Relaxed structures: Fm-3m Al(111) on Cmcm SrSn(001)

14 cells of Al(111) on 3 of SrSn(001), with [3-41] along [310]; the film is strained by +0.0% and −4.3% in the plane and +1.9% along its normal. The learned potential PET-MAD placed the film on the substrate, for up to three pairs of terminations. DFT then relaxed up to 6 Å on each side of the interface, with the rest of the substrate held and the rest of the film rigid, and the same atoms of each slab alone.

The interface (Al84Sn18Sr18), relaxed in r2SCAN+rVV10:
120
Lattice="7.6062 6.0337 0 -7.6062 6.0337 0 0 0 40.32" pbc="T T F"
Sr 0.002 1.583 7.275
Sn -5.069 5.172 7.281
Sn 0.002 5.172 7.281
Sn 5.072 5.172 7.281
Sr -2.533 7.617 7.275
Sr 2.538 7.617 7.275
Sr -2.532 4.346 9.579
Sr 2.538 4.346 9.579
Sn -5.071 6.895 9.606
Sn -0.001 6.895 9.606
Sn 5.07 6.895 9.606
Sr 0.003 10.379 9.579
Sr 0 1.642 11.908
Sn -5.071 5.078 11.908
Sn 0 5.078 11.908
Sn 5.071 5.078 11.908
Sr -2.535 7.675 11.908
Sr 2.535 7.675 11.908
Sr -2.534 4.384 14.172
Sr 2.525 4.379 14.168
Sn -5.069 6.948 14.191
Sn -0.008 6.935 14.185
Sn 5.063 6.944 14.174
Sr -0.012 10.417 14.153
Sn -5.099 5.036 16.383
Sn -0.008 5.063 16.433
Sn 5.054 5.077 16.402
Sr 2.508 7.67 16.433
Sr -0.028 1.63 16.473
Sr -2.5 7.646 16.492
Sr 2.552 4.298 18.584
Sr -0.058 10.448 18.622
Sr -2.529 4.395 18.667
Sn -5.07 6.892 18.669
Sn 4.926 7.014 18.703
Sn 0.155 6.974 18.779
Al 1.125 1.433 21.08
Al -5.34 4.85 21.088
Al 4.429 5.667 21.144
Al -1.538 1.84 21.231
Al 1.671 6.154 21.244
Al -1.083 6.549 21.234
Al -3.71 7.02 21.176
Al 3.341 8.315 21.179
Al 0.051 3.969 21.309
Al -2.099 9.179 21.329
Al 0.629 8.732 21.427
Al 2.79 3.55 21.621
Al -0.442 11.342 21.629
Al -2.669 4.409 21.702
Al -5.218 6.418 23.484
Al 0.216 5.572 23.644
Al 4.582 7.281 23.595
Al 1.869 7.709 23.747
Al -0.857 8.148 23.739
Al -0.306 0.833 23.847
Al 1.308 2.973 23.805
Al -1.368 3.376 23.817
Al -4.147 3.823 23.83
Al 5.629 4.699 23.782
Al 2.943 5.168 23.824
Al -3.561 8.55 23.799
Al 0.793 10.296 23.824
Al -2.495 6.015 23.863
Al -0.129 2.428 26.159
Al -2.846 2.859 26.159
Al 4.217 4.152 26.159
Al 1.501 4.583 26.159
Al -1.216 5.014 26.159
Al -3.932 5.445 26.159
Al -6.649 5.876 26.159
Al 5.847 6.307 26.159
Al 3.131 6.738 26.159
Al 0.414 7.169 26.159
Al -2.302 7.6 26.159
Al -5.019 8.031 26.159
Al 2.044 9.324 26.159
Al -0.672 9.755 26.159
Al 1.139 1.422 28.499
Al -1.578 1.853 28.499
Al 2.768 3.577 28.499
Al 0.052 4.008 28.499
Al -2.665 4.439 28.499
Al -5.381 4.87 28.499
Al 4.398 5.732 28.499
Al 1.682 6.163 28.499
Al -1.035 6.594 28.499
Al -3.751 7.025 28.499
Al 3.312 8.318 28.499
Al 0.595 8.749 28.499
Al -2.121 9.18 28.499
Al -0.491 11.335 28.499
Al -0.334 0.847 30.836
Al 1.296 3.002 30.836
Al -1.421 3.433 30.836
Al -4.138 3.864 30.836
Al 5.642 4.726 30.836
Al 2.925 5.157 30.836
Al 0.209 5.588 30.836
Al -2.508 6.019 30.836
Al -5.224 6.45 30.836
Al 4.555 7.312 30.836
Al 1.839 7.743 30.836
Al -0.878 8.174 30.836
Al -3.594 8.605 30.836
Al 0.752 10.329 30.836
Al -0.171 2.426 33.195
Al -2.888 2.857 33.195
Al 4.175 4.15 33.195
Al 1.459 4.581 33.195
Al -1.258 5.012 33.195
Al -3.974 5.443 33.195
Al -6.691 5.874 33.195
Al 5.805 6.305 33.195
Al 3.088 6.736 33.195
Al 0.372 7.167 33.195
Al -2.345 7.598 33.195
Al -5.061 8.029 33.195
Al 2.002 9.322 33.195
Al -0.715 9.752 33.195

The strained slab of Fm-3m Al(111) alone (Al84), relaxed in r2SCAN+rVV10:
84
Lattice="7.6062 6.0337 0 -7.6062 6.0337 0 0 0 25.6" pbc="T T F"
Al 1.121 1.373 6.901
Al -1.596 1.804 6.901
Al 2.75 3.528 6.901
Al 0.034 3.959 6.901
Al -2.683 4.39 6.901
Al -5.399 4.821 6.901
Al 4.38 5.683 6.901
Al 1.664 6.114 6.901
Al -1.053 6.545 6.901
Al -3.769 6.976 6.901
Al 3.294 8.268 6.901
Al 0.577 8.7 6.901
Al -2.139 9.13 6.901
Al -0.509 11.285 6.901
Al -0.351 0.81 9.276
Al 1.279 2.965 9.276
Al -1.438 3.396 9.276
Al -4.154 3.827 9.276
Al 5.625 4.689 9.276
Al 2.909 5.12 9.276
Al 0.192 5.551 9.276
Al -2.524 5.982 9.276
Al -5.241 6.413 9.276
Al 4.539 7.275 9.276
Al 1.822 7.706 9.276
Al -0.894 8.137 9.276
Al -3.611 8.568 9.276
Al 0.736 10.292 9.276
Al -0.177 2.397 11.628
Al -2.894 2.829 11.628
Al 4.169 4.121 11.628
Al 1.452 4.552 11.628
Al -1.264 4.983 11.628
Al -3.981 5.414 11.628
Al -6.697 5.845 11.628
Al 5.799 6.276 11.628
Al 3.082 6.707 11.628
Al 0.366 7.138 11.628
Al -2.351 7.569 11.628
Al -5.067 8 11.628
Al 1.996 9.293 11.628
Al -0.721 9.724 11.628
Al 1.09 1.392 13.969
Al -1.626 1.823 13.969
Al 2.72 3.547 13.969
Al 0.004 3.978 13.969
Al -2.713 4.409 13.969
Al -5.429 4.84 13.969
Al 4.35 5.702 13.969
Al 1.633 6.133 13.969
Al -1.083 6.564 13.969
Al -3.8 6.995 13.969
Al 3.263 8.288 13.969
Al 0.547 8.719 13.969
Al -2.17 9.149 13.969
Al -0.54 11.304 13.969
Al -0.383 0.817 16.305
Al 1.247 2.971 16.305
Al -1.469 3.402 16.305
Al -4.186 3.833 16.305
Al 5.593 4.695 16.305
Al 2.877 5.126 16.305
Al 0.161 5.557 16.305
Al -2.556 5.988 16.305
Al -5.273 6.419 16.305
Al 4.507 7.281 16.305
Al 1.79 7.712 16.305
Al -0.926 8.143 16.305
Al -3.643 8.574 16.305
Al 0.704 10.298 16.305
Al -0.22 2.395 18.664
Al -2.936 2.826 18.664
Al 4.127 4.119 18.664
Al 1.41 4.55 18.664
Al -1.306 4.981 18.664
Al -4.023 5.412 18.664
Al -6.739 5.843 18.664
Al 5.756 6.274 18.664
Al 3.04 6.705 18.664
Al 0.324 7.136 18.664
Al -2.393 7.567 18.664
Al -5.109 7.998 18.664
Al 1.953 9.291 18.664
Al -0.763 9.722 18.664
